Relaxed structures from a DFT study of interstitial H in amorphous In-Ga oxide (In:Ga = 3:1)

They can include metastable forms and reference structures, such as a clean host or a free molecule. Learned potentials proposed many of the starting structures, and made any amorphous part.

A periodic cell (Ga18HIn54O108, charge +1), relaxed in HSE06:
181
Lattice="13.272 0 0 0 13.272 0 0 0 13.272" pbc="T T T"
O 8.592 7.271 0.013
O 5.857 2.365 0.108
O 8.659 4.657 0.211
O 5.212 12.894 0.204
O 9.192 9.8 0.292
O 3.69 5.095 0.373
O 3.246 2.215 0.459
O 11.445 2.7 0.468
O 1.11 6.934 0.535
In 12.169 0.517 0.825
O 3.521 10.621 0.845
O 5.769 7.061 0.985
Ga 12.667 10.618 0.999
In 9.507 11.725 1.004
Ga 7.553 5.972 1.059
In 6.993 0.797 1.218
In 12.742 4.168 1.185
O 6.34 10.24 1.233
O 11.362 5.743 1.252
In 4.736 3.589 1.442
In 12.57 7.54 1.381
In 9.677 2.79 1.502
O 1.512 3.994 1.609
Ga 9.076 8.545 1.639
H 5.447 6.647 1.803
O 6.478 4.661 1.945
In 4.736 9.17 2.048
O 11.283 11.25 2.036
In 4.198 12.294 1.97
In 2.024 1.913 2.122
In 2.285 5.997 2.122
O 10.756 8.062 2.304
O 13.257 9.428 2.295
O 0.276 0.76 2.405
O 10.684 1.039 2.452
O 8.401 6.862 2.534
O 8.059 1.974 2.633
O 3.09 8.01 2.553
O 8.327 12.331 2.642
Ga 10.188 6.091 2.686
O 5.692 0.3 2.793
O 9.403 4.383 2.876
O 2.877 0.161 3.129
O 3.73 2.861 3.101
O 12.314 3.682 3.123
O 0.488 6.67 3.17
O 8.298 9.349 3.171
In 6.97 10.954 3.329
O 3.816 5.48 3.513
O 4.869 10.869 3.456
In 7.543 3.797 3.582
O 5.835 8.027 3.66
In 12.153 1.788 3.832
In 1.479 8.711 3.784
In 11.618 10.144 3.776
In 9.132 0.426 3.978
O 2.041 10.776 3.967
In 1.066 12.695 4.057
Ga 7.635 7.888 4.18
In 4.797 1.408 4.276
In 12.879 5.118 4.448
O 10.864 6.151 4.445
Ga 3.5 4.024 4.692
O 5.992 3.191 4.784
In 4.415 7.036 4.795
O 12.542 11.83 4.773
O 0.529 1.218 4.965
O 1.598 4.378 4.968
O 13.115 9.138 5.141
O 10.76 1.05 5.17
O 7.881 6.174 5.173
O 10.4 9.263 5.156
In 3.634 11.398 5.167
O 7.759 1.036 5.41
O 9.75 11.917 5.378
O 2.57 7.754 5.499
O 3.364 2.375 5.647
O 9.073 3.649 5.613
Ga 9.56 5.391 5.563
O 7.102 11.089 5.573
O 4.685 13.132 5.743
O 12.253 3.54 5.939
O 7.916 8.701 5.909
In 11.531 7.781 5.992
Ga 9.029 10.293 5.997
Ga 11.319 12.626 6.101
O 3.897 5.214 6.235
O 13.057 6.343 6.225
In 1.076 2.664 6.257
Ga 0.286 10.567 6.284
O 1.641 11.908 6.284
In 7.292 2.861 6.54
In 1.864 5.883 6.497
O 4.256 10.018 6.493
In 6.715 12.947 6.465
O 5.513 7.463 6.567
In 10.481 2.354 6.818
Ga 7.032 6.458 6.855
In 6.225 9.474 6.864
O 10.354 6.144 7.061
O 12.149 11.274 7.27
O 6.557 4.702 7.371
O 11.489 0.596 7.532
In 3.943 1.378 7.46
In 2.981 8.774 7.477
O 6.011 1.547 7.587
In 12.268 4.917 7.664
O 1.046 4.223 7.765
Ga 4.762 4.673 7.842
O 1.104 9.664 7.772
O 1.785 1.43 7.881
O 9.309 10.422 7.892
O 11.394 8.542 7.994
O 8.691 2.283 8.093
O 1.945 7.027 8.199
In 1.595 12.634 8.202
O 7.792 7.084 8.398
O 3.853 3.238 8.469
O 11.085 3.489 8.459
Ga 11.126 10.365 8.528
O 7.051 12.536 8.458
O 3.628 12.762 8.501
O 5.982 10.129 8.828
In 9.871 7.117 8.921
In 0.143 8.118 8.874
O 12.225 6.337 9.244
O 4.885 5.801 9.309
In 7.186 1.339 9.406
In 1.934 3.144 9.361
O 3.758 8.553 9.415
In 11.714 0.369 9.522
In 5.242 12.037 9.525
In 8.608 11.566 9.555
In 9.602 3.516 9.834
O 10.764 11.738 9.776
In 3.046 6.619 9.992
O 0.426 12.523 9.974
O 0.1 1.976 10.111
In 6.85 6.085 10.074
O 12.407 9.596 10.144
Ga 5.289 9.121 10.214
O 7.621 3.178 10.417
O 8.965 5.712 10.367
O 8.472 0.128 10.515
O 5.571 0.549 10.578
O 9.855 8.509 10.606
O 1.985 4.88 10.651
O 1.039 7.466 10.736
O 10.615 1.592 10.838
O 6.452 7.969 11.048
O 2.786 2.264 11.138
In 13.097 5.74 11.054
O 11.088 4.391 11.202
O 7.628 10.629 11.155
O 4.846 10.702 11.307
In 1.334 0.716 11.357
In 0.072 10.975 11.39
Ga 11.47 8.646 11.471
In 12.178 2.704 11.729
O 1.915 10.098 11.774
O 3.73 7.381 11.937
In 8.22 8.806 11.879
O 2.921 12.826 11.898
Ga 9.329 0.604 12.032
O 6.229 5.307 12.02
In 4.389 1.127 12.184
O 11.717 6.976 12.156
In 9.995 5.791 12.329
In 7.302 3.471 12.396
Ga 3.314 11.123 12.367
O 0.211 4.308 12.486
In 1.89 8.204 12.468
In 2.241 3.791 12.6
In 6.463 11.362 12.733
Ga 4.871 6.262 12.764
O 0.31 1.52 12.899
O 12.416 9.424 12.87
O 10.631 12.943 12.977
O 8.618 1.95 13.109
O 0.033 11.979 13.244
O 7.967 12.708 13.225

A periodic cell (Ga18HIn54O108, charge -1), relaxed in r2SCAN:
181
Lattice="13.272 0 0 0 13.272 0 0 0 13.272" pbc="T T T"
O 8.654 7.341 0.022
O 5.797 2.31 0.138
O 5.156 12.87 0.239
O 8.668 4.753 0.301
O 3.637 5.153 0.333
O 9.184 9.858 0.295
O 3.2 2.239 0.411
O 11.37 2.754 0.517
O 1.082 6.939 0.479
O 3.498 10.419 0.73
O 5.866 7.254 0.846
In 12.113 0.573 0.883
Ga 12.73 10.709 0.971
In 9.518 11.763 1.024
Ga 7.429 6.149 1.05
In 12.713 4.203 1.217
In 6.935 0.782 1.294
O 11.29 5.797 1.304
O 6.319 10.358 1.262
In 4.635 3.628 1.431
In 12.557 7.57 1.361
In 9.575 2.864 1.601
O 1.481 3.975 1.631
O 6.463 4.591 1.64
Ga 9.114 8.613 1.662
In 4.162 12.048 1.937
In 1.969 1.853 2.038
In 4.937 8.905 1.975
O 11.365 11.372 2.024
In 2.305 5.98 2.066
O 0.084 9.454 2.182
O 10.837 8.301 2.337
O 0.218 0.769 2.469
O 10.615 1.127 2.507
O 8.449 6.924 2.537
O 3.142 7.925 2.503
O 7.89 2.059 2.712
Ga 10.104 5.992 2.732
O 8.364 12.375 2.661
O 5.737 13.257 2.881
O 2.864 0.063 3.059
O 3.691 2.717 3.052
O 12.207 3.729 3.138
O 9.271 4.374 3.052
O 0.491 6.669 3.129
O 8.322 9.438 3.183
In 6.9 11.048 3.338
O 3.8 5.308 3.435
O 4.792 10.684 3.457
In 7.213 3.982 3.559
O 5.941 8.083 3.746
In 1.557 8.654 3.74
In 11.614 10.042 3.67
In 12.118 1.846 3.912
O 1.997 10.734 3.942
In 9.1 0.486 4.012
In 1.03 12.662 4.067
In 4.684 1.214 4.205
Ga 7.739 7.973 4.243
H 6.264 5.397 4.268
In 12.917 5.132 4.444
O 10.904 6.16 4.429
Ga 3.554 3.879 4.676
In 4.606 6.807 4.714
O 5.777 2.964 4.823
O 12.513 11.742 4.784
O 1.602 4.323 4.937
O 0.423 1.116 5.061
O 13.139 9.071 5.067
In 3.615 11.318 5.141
O 10.75 1.032 5.219
O 10.427 9.285 5.18
O 8.123 6.372 5.311
O 2.702 7.649 5.428
O 7.811 1.038 5.514
O 7.023 11.136 5.548
O 9.716 11.952 5.453
O 3.214 2.253 5.625
Ga 9.634 5.341 5.577
O 9.101 3.633 5.746
O 4.626 13.073 5.782
O 12.239 3.514 5.929
In 11.555 7.766 5.976
O 7.96 8.81 5.979
Ga 9.085 10.322 6.047
Ga 11.325 12.613 6.125
O 3.933 5.109 6.199
O 13.104 6.329 6.234
Ga 0.274 10.53 6.21
O 1.641 11.883 6.244
In 1.068 2.621 6.255
In 1.917 5.829 6.449
In 7.253 2.844 6.518
In 6.682 12.951 6.496
O 5.543 7.439 6.573
O 4.237 10.064 6.583
In 6.204 9.489 6.834
In 10.438 2.334 6.887
Ga 7.084 6.464 6.873
O 10.444 6.091 7.086
O 12.223 11.289 7.311
In 3.905 1.331 7.44
O 6.575 4.696 7.351
In 3.018 8.668 7.403
O 11.434 0.571 7.587
O 5.979 1.53 7.619
In 12.276 4.893 7.681
O 1.126 9.599 7.678
O 1.047 4.193 7.761
Ga 4.776 4.64 7.833
O 1.734 1.393 7.922
O 9.386 10.463 7.947
O 11.407 8.54 7.963
O 8.646 2.325 8.177
O 1.966 6.956 8.18
In 1.559 12.575 8.186
O 3.843 3.208 8.45
O 7.825 7.067 8.43
O 11.119 3.448 8.535
O 7.077 12.544 8.489
O 3.598 12.742 8.534
Ga 11.196 10.37 8.575
In 0.171 8.093 8.836
O 6.025 10.114 8.823
In 9.91 7.106 8.924
O 4.882 5.778 9.288
O 12.216 6.348 9.265
In 1.917 3.106 9.358
O 3.763 8.532 9.376
In 7.161 1.374 9.459
In 5.25 12.01 9.504
In 11.706 0.434 9.586
In 8.658 11.601 9.584
In 9.572 3.547 9.885
O 10.839 11.75 9.871
In 3.053 6.606 10.006
O 0.424 12.555 9.98
In 6.853 6.046 10.088
O 12.409 9.576 10.081
O 0.046 1.965 10.192
Ga 5.29 9.097 10.183
O 8.982 5.716 10.402
O 8.486 0.16 10.545
O 7.584 3.206 10.531
O 5.577 0.506 10.612
O 1.951 4.866 10.638
O 9.848 8.532 10.59
O 1.06 7.487 10.732
O 10.564 1.667 10.9
O 6.468 7.966 11.011
O 2.754 2.237 11.121
In 13.093 5.79 11.09
O 11.118 4.471 11.231
O 7.637 10.66 11.159
O 4.843 10.688 11.272
In 1.292 0.701 11.449
In 13.265 11.022 11.354
Ga 11.45 8.688 11.456
O 1.862 10.128 11.666
In 12.145 2.754 11.793
O 3.736 7.421 11.913
In 8.203 8.825 11.882
O 2.906 12.82 11.935
O 6.168 5.317 11.998
Ga 9.278 0.67 12.09
In 4.378 1.118 12.196
O 11.741 7.062 12.245
Ga 3.291 11.087 12.307
In 10.001 5.833 12.391
In 7.245 3.55 12.546
O 0.19 4.357 12.529
In 1.923 8.269 12.486
In 2.218 3.814 12.57
In 6.454 11.4 12.714
Ga 4.904 6.37 12.829
O 12.333 9.609 12.79
O 0.331 1.609 13.016
O 10.622 13.002 12.984
O 8.58 2.001 13.19
O 0.083 12.09 13.215
O 7.952 12.756 13.24

A periodic cell (Ga18HIn54O108, charge -1), relaxed in HSE06:
181
Lattice="13.272 0 0 0 13.272 0 0 0 13.272" pbc="T T T"
O 8.661 7.358 0.014
O 7.936 12.747 0.011
O 5.777 2.303 0.079
O 8.662 4.776 0.248
O 5.134 12.86 0.2
O 3.637 5.135 0.346
O 9.204 9.862 0.309
O 3.173 2.226 0.399
O 11.384 2.741 0.516
O 1.105 6.968 0.546
O 3.509 10.441 0.722
O 5.869 7.229 0.847
In 12.13 0.535 0.879
Ga 7.449 6.143 1.047
Ga 12.719 10.671 0.972
In 9.51 11.759 1.055
In 6.879 0.79 1.245
In 12.712 4.189 1.213
O 6.326 10.335 1.244
In 4.634 3.594 1.389
O 11.354 5.812 1.365
In 12.61 7.556 1.495
In 9.582 2.788 1.554
O 1.48 3.992 1.619
O 6.467 4.548 1.572
Ga 9.158 8.591 1.662
In 4.145 12.063 1.92
In 4.951 8.899 1.967
O 11.377 11.367 2.024
In 1.965 1.87 2.053
In 2.325 5.975 2.114
O 0.123 9.477 2.222
O 10.889 8.39 2.338
O 0.223 0.769 2.46
O 10.611 1.105 2.505
O 8.508 6.881 2.52
O 3.174 7.927 2.581
O 7.873 2.013 2.668
Ga 10.107 5.883 2.734
O 8.39 12.316 2.723
O 5.698 0.021 2.83
O 3.684 2.749 3.03
O 9.297 4.269 2.986
O 2.852 0.076 3.05
O 12.273 3.692 3.144
O 0.528 6.675 3.185
O 8.308 9.401 3.155
In 6.894 11.018 3.336
O 4.776 10.681 3.401
In 7.226 3.914 3.49
O 3.841 5.347 3.484
O 5.947 8.053 3.735
In 11.649 10.051 3.68
In 1.582 8.697 3.777
In 12.105 1.814 3.902
In 9.069 0.504 3.991
O 2.02 10.773 3.991
In 1.031 12.668 4.107
In 4.649 1.224 4.175
H 6.499 5.344 4.232
Ga 7.74 7.994 4.255
O 10.898 6.117 4.427
In 12.926 5.104 4.456
Ga 3.64 3.899 4.699
In 4.535 6.905 4.723
O 5.724 2.97 4.802
O 12.479 11.766 4.793
O 0.433 1.142 5.042
O 1.62 4.354 4.95
O 13.161 9.097 5.09
In 3.682 11.333 5.123
O 10.718 1.015 5.207
O 10.479 9.251 5.195
O 8.159 6.472 5.366
O 7.777 1.068 5.474
O 2.668 7.676 5.47
O 6.715 11.201 5.477
O 3.207 2.291 5.623
Ga 9.623 5.376 5.614
O 9.636 11.934 5.596
O 9.098 3.666 5.756
O 4.575 13.127 5.769
O 12.247 3.507 5.941
O 7.929 8.949 5.945
In 11.604 7.751 5.997
Ga 11.287 12.604 6.144
In 1.085 2.643 6.235
O 3.944 5.152 6.216
O 13.105 6.309 6.235
Ga 9.222 10.247 6.155
Ga 0.257 10.536 6.266
O 1.594 11.888 6.294
In 7.245 2.866 6.495
In 1.919 5.83 6.464
O 5.558 7.489 6.533
In 6.668 12.983 6.472
O 4.172 10.046 6.571
In 6.161 9.555 6.802
In 10.43 2.336 6.872
Ga 7.058 6.486 6.878
O 10.459 6.111 7.102
O 6.568 4.713 7.32
O 12.154 11.253 7.308
In 3.915 1.365 7.419
In 2.973 8.691 7.447
O 11.433 0.581 7.578
O 5.986 1.545 7.599
In 12.28 4.875 7.682
O 1.084 9.576 7.723
O 1.048 4.19 7.763
Ga 4.782 4.66 7.837
O 1.752 1.424 7.913
O 11.421 8.515 7.988
O 9.395 10.365 8.046
O 8.634 2.321 8.15
O 1.968 6.952 8.197
In 1.594 12.626 8.199
O 3.853 3.226 8.446
O 7.817 7.086 8.423
O 11.088 3.456 8.511
O 7.095 12.554 8.459
O 3.622 12.777 8.514
Ga 11.211 10.352 8.637
O 5.987 10.15 8.797
In 9.893 7.127 8.918
In 0.161 8.064 8.867
O 4.895 5.803 9.278
O 12.245 6.31 9.262
In 7.168 1.379 9.44
In 1.932 3.119 9.35
O 3.768 8.527 9.391
In 5.262 12.044 9.488
In 11.717 0.43 9.569
In 8.656 11.615 9.589
In 9.569 3.534 9.872
O 10.827 11.779 9.865
In 3.062 6.603 10.013
O 0.438 12.536 9.972
In 6.847 6.106 10.092
O 12.403 9.578 10.108
O 0.032 1.951 10.178
Ga 5.295 9.131 10.169
O 8.971 5.723 10.365
O 7.612 3.181 10.532
O 8.446 0.152 10.564
O 5.56 0.538 10.574
O 1.969 4.862 10.644
O 9.862 8.511 10.619
O 1.046 7.462 10.749
O 10.565 1.634 10.887
O 6.483 8.013 11
O 2.735 2.239 11.115
In 13.082 5.76 11.087
O 11.085 4.43 11.228
O 7.645 10.671 11.166
O 4.852 10.715 11.256
In 1.282 0.707 11.425
In 0.041 10.998 11.361
Ga 11.466 8.66 11.485
O 1.887 10.098 11.676
In 12.129 2.73 11.786
O 3.716 7.383 11.929
In 8.222 8.85 11.895
O 2.884 12.813 11.902
O 6.152 5.319 11.959
Ga 9.277 0.665 12.084
In 4.354 1.106 12.161
O 11.722 7.006 12.205
In 9.969 5.843 12.324
Ga 3.302 11.09 12.297
In 7.235 3.563 12.525
O 0.185 4.332 12.515
In 1.907 8.24 12.484
In 2.213 3.816 12.57
In 6.455 11.393 12.721
Ga 4.902 6.346 12.838
O 12.394 9.554 12.797
O 0.291 1.567 12.978
O 10.591 13.012 13.024
O 8.559 2.003 13.161
O 0.058 12.05 13.207

A periodic cell (Ga18HIn54O108, charge -1), relaxed in r2SCAN:
181
Lattice="13.272 0 0 0 13.272 0 0 0 13.272" pbc="T T T"
O 8.686 7.386 0.128
O 7.857 12.877 0.212
O 8.629 4.777 0.328
O 4.998 12.898 0.271
O 3.712 5.228 0.394
O 9.023 9.934 0.403
O 3.266 2.365 0.452
O 11.456 2.714 0.531
O 1.097 7.073 0.473
O 3.108 10.358 0.525
In 12.136 0.415 0.856
O 5.991 7.217 0.859
Ga 12.86 10.717 0.93
In 9.513 11.83 1.057
In 12.658 4.287 1.196
Ga 7.471 6.059 1.215
O 5.963 10.375 1.191
In 12.521 7.644 1.346
In 6.578 0.846 1.412
O 11.277 5.85 1.4
In 9.598 2.661 1.484
In 4.658 3.653 1.526
O 1.442 4.119 1.463
In 1.661 1.951 1.698
Ga 9.097 8.575 1.691
O 6.497 4.628 1.922
O 11.496 11.473 1.897
In 4.238 11.619 1.873
In 2.3 6.011 2.004
In 5.145 8.621 2.194
O 0.185 9.472 2.156
O 10.856 8.554 2.28
O 10.7 0.975 2.438
O 0.268 0.585 2.456
O 8.087 1.726 2.603
O 8.571 6.777 2.648
O 3.203 7.805 2.679
O 5.473 2.229 2.769
Ga 10.081 5.707 2.802
O 5.793 12.813 2.95
O 7.868 9.168 3.012
O 8.742 11.898 2.977
O 9.409 4.031 3.097
O 12.369 3.696 3.16
O 0.473 6.619 3.152
O 2.777 2.255 3.355
O 3.706 5.019 3.416
In 6.891 11.025 3.393
O 3.018 12.652 3.362
In 7.101 3.446 3.598
In 11.578 10.159 3.622
O 4.807 10.292 3.571
In 12.144 1.757 3.791
O 5.902 7.441 3.767
In 1.458 8.516 3.807
In 9.156 0.346 4.031
In 4.396 0.967 4.018
In 1.061 12.726 4.166
Ga 7.65 7.791 4.267
In 12.855 5.149 4.529
O 10.823 6.171 4.484
O 1.773 10.451 4.5
H 9.517 3.624 4.612
Ga 3.106 3.655 4.551
O 12.482 11.843 4.699
In 4.332 6.669 4.805
O 12.953 9.063 5.01
O 0.431 1.234 5.057
O 10.275 9.375 5.082
In 3.616 11.278 5.105
O 10.76 1.101 5.198
O 1.449 4.214 5.203
O 7.717 1.105 5.33
O 7.907 6.203 5.359
O 2.539 7.57 5.506
O 4.101 2.477 5.556
O 9.4 3.723 5.623
O 7.117 11.123 5.618
Ga 9.561 5.548 5.732
O 9.701 12.082 5.759
O 4.639 13.045 5.78
O 7.877 8.725 5.929
In 11.489 7.902 5.965
O 12.112 3.656 6.062
Ga 8.996 10.366 6.058
Ga 0.434 10.521 6.091
Ga 11.427 12.643 6.135
O 3.825 5.184 6.303
O 13.013 6.382 6.301
O 1.598 12.094 6.279
In 7.236 2.972 6.378
In 6.682 13.026 6.426
In 0.616 2.612 6.526
In 1.819 5.792 6.641
O 5.371 7.519 6.608
O 4.239 10.159 6.68
In 10.515 2.341 6.925
Ga 6.913 6.549 6.927
In 6.195 9.518 6.889
O 10.322 6.216 7.231
O 12.26 11.247 7.211
In 3.967 1.439 7.385
O 6.534 4.764 7.42
In 3.073 8.655 7.404
O 11.824 0.717 7.497
O 6.049 1.642 7.562
O 1.166 9.598 7.603
In 12.165 5.072 7.838
O 1.787 1.533 7.883
O 0.898 4.258 7.947
Ga 4.726 4.707 7.88
O 8.665 2.433 7.998
O 11.385 8.574 7.966
O 9.295 10.291 7.978
In 1.586 12.709 8.197
O 1.967 7.022 8.289
O 7.664 7.251 8.44
O 7.084 12.632 8.423
O 3.845 3.254 8.504
Ga 11.17 10.423 8.475
O 3.615 12.899 8.535
O 11.124 3.489 8.599
In 9.725 7.393 8.937
In 0.203 8.195 8.877
O 6.133 10.215 8.867
O 4.84 5.853 9.333
In 7.189 1.44 9.377
In 1.956 3.218 9.427
O 12.268 6.475 9.41
O 3.85 8.622 9.383
In 11.755 0.462 9.527
In 8.584 11.588 9.534
In 5.255 12.116 9.47
O 10.756 11.856 9.652
In 9.54 3.682 9.863
O 0.404 12.643 9.949
In 6.798 6.126 10.098
In 3.078 6.779 10.114
O 12.345 9.656 10.053
O 0.076 2.042 10.245
Ga 5.35 9.211 10.215
O 7.566 3.305 10.389
O 8.933 5.874 10.368
O 8.425 0.167 10.526
O 5.605 0.598 10.582
O 2.016 5.008 10.712
O 9.823 8.625 10.696
O 10.614 1.639 10.816
O 1.112 7.682 10.842
O 6.469 8.043 11.079
O 2.74 2.351 11.18
In 13.225 5.975 11.202
O 7.67 10.743 11.229
O 10.939 4.463 11.303
O 4.877 10.815 11.256
In 0.058 11.039 11.27
O 1.935 10.211 11.368
In 1.284 0.783 11.462
Ga 11.479 8.719 11.463
In 12.088 2.815 11.774
O 2.936 12.938 11.778
Ga 9.322 0.703 11.989
O 6.156 5.334 11.974
O 3.772 7.53 12.021
In 8.17 8.893 12
In 4.391 1.222 12.158
Ga 3.257 11.208 12.163
O 11.712 7.104 12.324
In 7.28 3.579 12.435
In 9.925 5.912 12.383
O 0.139 4.377 12.467
In 2.269 3.963 12.584
In 2.037 8.547 12.641
In 6.456 11.529 12.728
Ga 4.96 6.423 12.839
O 12.446 9.621 12.755
O 8.737 2.149 12.929
O 10.586 12.977 12.91
O 0.419 1.614 13.145
O 0.151 12.11 13.111
O 5.83 2.389 13.269

A periodic cell (Ga18HIn54O108, charge -1), relaxed in HSE06:
181
Lattice="13.272 0 0 0 13.272 0 0 0 13.272" pbc="T T T"
O 8.7 7.404 0.104
O 7.819 12.85 0.24
O 8.601 4.806 0.282
O 4.978 12.882 0.257
O 3.264 2.363 0.443
O 3.717 5.205 0.408
O 8.998 9.943 0.419
O 11.459 2.699 0.511
O 1.097 7.095 0.473
O 3.116 10.379 0.526
In 12.141 0.422 0.855
O 5.988 7.198 0.868
Ga 12.787 10.692 0.937
In 9.484 11.827 1.084
In 12.646 4.261 1.181
Ga 7.468 6.046 1.212
O 5.944 10.354 1.194
In 6.579 0.831 1.422
O 1.429 4.131 1.427
O 11.319 5.848 1.421
In 12.551 7.624 1.421
In 9.61 2.621 1.488
In 4.682 3.618 1.492
In 1.656 1.957 1.685
Ga 9.101 8.569 1.686
O 6.494 4.613 1.927
O 11.451 11.434 1.939
In 4.237 11.616 1.878
In 2.304 6.011 2.004
In 5.138 8.612 2.196
O 0.174 9.472 2.164
O 10.858 8.542 2.281
O 0.271 0.592 2.462
O 10.717 0.98 2.453
O 8.086 1.716 2.609
O 8.573 6.772 2.627
O 3.185 7.825 2.64
O 5.47 2.216 2.766
Ga 10.086 5.706 2.789
O 5.768 12.804 2.936
O 7.879 9.171 3.02
O 8.694 11.929 2.982
O 9.431 4.025 3.055
O 12.419 3.677 3.159
O 0.492 6.625 3.162
O 2.788 2.277 3.317
O 3.684 5.054 3.441
In 6.877 11.023 3.406
O 3.006 12.649 3.377
In 7.102 3.433 3.592
In 11.582 10.135 3.646
O 4.806 10.295 3.566
In 12.155 1.751 3.8
O 5.889 7.45 3.775
In 1.478 8.526 3.818
In 9.162 0.342 4.047
In 4.377 0.967 4.01
In 1.057 12.726 4.183
Ga 7.639 7.801 4.268
Ga 3.096 3.66 4.529
In 12.856 5.139 4.526
O 10.836 6.159 4.473
O 1.781 10.449 4.526
H 9.532 3.629 4.608
O 12.5 11.827 4.716
In 4.337 6.663 4.827
O 12.963 9.055 5.017
O 0.441 1.236 5.064
O 10.294 9.349 5.11
In 3.625 11.278 5.099
O 10.774 1.09 5.203
O 1.453 4.227 5.203
O 7.753 1.073 5.368
O 7.933 6.23 5.364
O 4.041 2.457 5.547
O 2.549 7.567 5.504
O 9.434 3.735 5.607
O 7.101 11.13 5.625
Ga 9.58 5.557 5.728
O 9.716 12.049 5.726
O 4.645 13.043 5.76
O 7.864 8.75 5.919
In 11.517 7.897 5.99
O 12.136 3.641 6.078
Ga 8.998 10.355 6.061
Ga 0.431 10.521 6.105
Ga 11.422 12.623 6.139
In 7.24 2.967 6.349
O 3.825 5.194 6.322
O 13.013 6.364 6.294
O 1.577 12.089 6.313
In 6.67 13.024 6.429
In 0.655 2.63 6.51
In 1.824 5.799 6.643
O 5.386 7.519 6.593
O 4.231 10.13 6.649
In 10.523 2.34 6.925
Ga 6.908 6.537 6.917
In 6.185 9.52 6.884
O 10.326 6.221 7.237
O 12.237 11.22 7.213
In 3.978 1.466 7.391
O 6.531 4.763 7.402
In 3.062 8.662 7.409
O 11.761 0.685 7.518
O 6.054 1.65 7.55
O 1.15 9.562 7.599
In 12.183 5.064 7.845
O 1.797 1.549 7.878
O 0.917 4.26 7.939
Ga 4.734 4.715 7.887
O 8.661 2.468 7.979
O 11.368 8.552 7.992
O 9.286 10.295 7.986
In 1.612 12.745 8.207
O 1.992 7.022 8.289
O 7.632 7.278 8.422
O 7.092 12.648 8.427
O 3.845 3.267 8.508
Ga 11.164 10.403 8.485
O 3.635 12.917 8.516
O 11.098 3.512 8.59
O 6.101 10.247 8.846
In 9.667 7.445 8.894
In 0.224 8.184 8.897
O 4.849 5.864 9.334
In 7.198 1.444 9.366
In 1.963 3.24 9.434
O 12.37 6.438 9.41
O 3.862 8.625 9.379
In 11.766 0.403 9.528
In 8.586 11.605 9.543
In 5.263 12.146 9.474
O 10.75 11.818 9.671
In 9.481 3.765 9.786
O 0.415 12.641 9.955
In 6.776 6.187 10.111
In 3.099 6.792 10.117
O 12.367 9.645 10.058
O 0.104 2.075 10.241
Ga 5.35 9.249 10.207
O 8.907 5.904 10.313
O 7.575 3.279 10.394
O 8.439 0.184 10.525
O 5.598 0.626 10.566
O 2.043 5.023 10.735
O 9.818 8.625 10.682
O 10.698 1.54 10.852
O 1.159 7.705 10.85
O 6.482 8.091 11.067
O 2.751 2.371 11.181
In 0.02 6.013 11.229
O 4.869 10.843 11.248
O 7.657 10.756 11.229
O 10.807 4.392 11.311
In 0.058 11.031 11.29
Ga 11.477 8.701 11.447
O 1.931 10.225 11.41
In 1.285 0.821 11.452
In 12.066 2.835 11.735
O 2.918 12.96 11.767
Ga 9.354 0.711 11.984
O 6.155 5.334 11.96
O 3.779 7.512 12.036
In 8.188 8.92 11.998
In 4.393 1.218 12.155
Ga 3.256 11.239 12.174
In 9.897 5.925 12.334
O 11.698 7.07 12.263
In 7.291 3.566 12.423
O 0.111 4.376 12.439
In 2.261 3.959 12.587
In 2.072 8.556 12.659
O 12.401 9.622 12.744
In 6.443 11.511 12.747
O 8.733 2.13 12.945
Ga 4.958 6.397 12.855
O 10.553 12.979 12.977
O 0.095 12.086 13.132
O 0.432 1.599 13.152
O 5.84 2.377 13.262
